Relaxed structures: In0.5Ga0.5As/In0.6875Al0.3125As0.1875P0.8125 on InP(001)

Each layer is strained to the substrate's lattice, and an alloy is one quasirandom cell.

A superlattice of the two layers (Al6As28Ga12In30P20), relaxed in r2SCAN:
96
Lattice="8.3226 0 0 0 8.3226 0 0 0 34.5707" pbc="T T T"
Ga 4.181 4.179 0.695
Ga 8.298 4.18 0.713
Ga 4.175 8.297 0.665
In 8.311 8.314 0.744
As 2.085 4.165 2.007
As 2.212 0.001 2.115
As 6.232 4.237 2.092
As 6.113 8.234 2.18
In 2.134 2.124 3.624
In 6.196 2.108 3.626
In 2.12 6.205 3.623
Ga 6.193 6.202 3.574
As 8.2 6.242 4.987
As 0.004 2.072 5.12
As 4.278 6.137 5.119
As 4.166 2.188 5.258
Ga 4.207 4.206 6.636
In 8.283 4.2 6.62
In 4.201 8.283 6.637
In 8.275 8.276 6.627
As 2.188 4.271 8.029
As 2.076 8.212 8.141
As 6.137 4.167 8.151
As 6.238 0.006 8.263
In 2.121 2.112 9.536
Ga 2.123 6.208 9.53
Ga 6.207 6.215 9.548
Ga 6.199 2.118 9.563
As 0.005 6.137 10.825
As 8.22 2.19 10.933
As 4.164 6.248 10.96
As 4.263 2.069 11.07
Ga 8.286 4.202 12.321
In 8.289 8.289 12.324
Ga 4.188 4.195 12.351
Ga 4.205 8.282 12.407
As 2.067 4.164 13.625
As 6.246 4.271 13.734
As 2.154 0.002 13.753
As 6.181 8.211 13.883
In 2.071 2.128 15.261
In 6.248 2.134 15.26
In 2.067 6.199 15.259
Ga 6.244 6.182 15.28
As 4.25 6.188 16.7
As 4.161 2.12 16.797
As 8.318 2.204 16.849
As 8.225 6.117 16.756
In 4.219 8.29 18.236
In 8.266 8.298 18.218
Al 8.306 4.183 18.307
In 4.162 4.186 18.368
P 1.945 4.187 19.698
P 6.365 4.176 19.696
As 2.076 8.298 19.712
P 6.247 8.306 19.739
In 2.032 2.11 21.208
In 6.278 2.086 21.155
In 6.276 6.236 21.207
In 2.038 6.212 21.26
P 4.182 2.102 22.588
P 8.287 1.985 22.711
P 4.174 6.218 22.651
P 8.3 6.333 22.755
In 4.225 0.022 24.071
Al 8.257 0.01 24.058
In 4.194 4.134 24.107
In 8.294 4.146 24.092
As 1.962 0.099 25.438
P 2.074 4.068 25.507
P 6.369 8.319 25.534
P 6.254 4.167 25.603
Al 1.996 2.121 26.835
Al 6.328 2.087 26.796
Al 6.288 6.238 26.837
In 2.045 6.217 26.869
As 4.174 2.062 28.019
P 4.282 6.258 28.116
P 8.308 2.193 28.168
P 8.209 6.139 28.256
In 8.271 0.024 29.573
Al 8.294 4.148 29.592
In 4.191 4.171 29.562
In 4.227 8.31 29.599
P 1.993 4.156 30.908
P 6.333 4.143 30.959
As 2.079 0.006 31.072
P 6.256 0.014 31.106
In 6.243 2.127 32.509
In 2.081 2.173 32.53
In 2.07 6.151 32.496
In 6.255 6.194 32.474
P 4.179 2.106 34.01
P 8.308 2.19 33.986
P 8.318 6.137 33.954
P 4.169 6.212 33.96
